Relaxed structures: In0.5Ga0.5As/In0.5Ga0.5As0.875Sb0.125 on InP(001)

Each layer is strained to the substrate's lattice, and an alloy is one quasirandom cell.

A superlattice of the two layers (As45Ga24In24Sb3), relaxed in r2SCAN:
96
Lattice="8.3226 0 0 0 8.3226 0 0 0 35.4256" pbc="T T T"
Ga 0 4.205 0.627
Ga 4.15 4.184 0.683
In 0.021 8.291 0.717
Ga 4.132 8.298 0.71
As 2.064 4.164 2.004
As 6.246 4.262 2.031
As 2.189 0.008 2.169
As 6.128 8.221 2.153
In 6.207 2.119 3.583
In 2.11 6.194 3.643
Ga 6.198 6.2 3.568
In 2.115 2.14 3.651
As 8.191 6.238 5.002
As 8.305 2.078 5.132
As 4.282 6.131 5.122
As 4.181 2.196 5.243
Ga 4.212 4.203 6.647
In 8.278 4.2 6.637
In 4.204 8.289 6.638
In 8.27 8.277 6.639
As 2.187 4.268 8.043
As 6.139 4.166 8.166
As 2.076 8.213 8.155
As 6.237 0.005 8.28
In 2.115 2.113 9.561
Ga 6.203 2.122 9.58
Ga 2.12 6.204 9.552
Ga 6.21 6.21 9.565
As 8.32 6.129 10.865
As 8.213 2.197 10.972
As 4.172 6.239 10.976
As 4.269 2.076 11.08
Ga 4.196 4.191 12.382
Ga 8.279 4.201 12.388
Ga 4.22 8.284 12.399
In 8.27 8.29 12.358
As 2.174 0.004 13.722
As 2.088 4.163 13.669
As 6.222 4.261 13.819
As 6.157 8.22 13.924
In 2.121 2.091 15.263
In 2.116 6.236 15.257
Ga 6.201 6.205 15.342
In 6.209 2.114 15.36
As 8.258 6.183 16.714
As 0.049 2.15 16.83
As 4.221 6.242 16.831
As 4.118 2.065 16.943
Ga 0.107 4.203 18.157
Ga 4.082 4.188 18.211
In 0.003 8.291 18.299
Ga 4.157 8.282 18.285
Sb 6.271 4.154 19.611
As 2.081 4.262 19.649
As 6.13 0.001 19.736
As 2.19 8.221 19.772
In 2.116 2.116 21.211
Ga 2.115 6.206 21.189
In 6.225 6.278 21.33
In 6.202 2.039 21.351
As 4.028 6.139 22.744
As 0.147 6.25 22.675
As 0.034 2.059 22.8
As 4.121 2.18 22.91
In 0.045 4.194 24.303
Ga 4.112 4.223 24.281
In 0.069 8.276 24.327
In 4.115 8.261 24.281
As 6.121 4.283 25.702
As 2.204 4.178 25.83
As 6.233 8.193 25.813
As 2.115 8.303 25.932
Ga 2.202 2.092 27.191
In 6.113 2.109 27.191
Ga 2.119 6.226 27.256
Ga 6.197 6.202 27.253
As 0.014 6.162 28.573
Sb 0.107 2.176 28.69
As 4.14 6.256 28.687
As 4.038 2.057 28.795
Ga 4.043 4.197 30.063
Ga 0.143 4.308 30.153
In 0.019 8.202 30.218
Ga 4.106 8.277 30.172
Sb 6.225 4.182 31.483
As 2.127 4.293 31.617
As 6.117 8.304 31.593
As 2.175 8.211 31.72
In 2.112 2.117 33.141
In 6.202 2.034 33.191
Ga 2.145 6.223 33.167
In 6.181 6.288 33.228
As 0.108 6.179 34.579
As 0 2.157 34.695
As 4.052 6.246 34.736
As 4.153 2.074 34.802
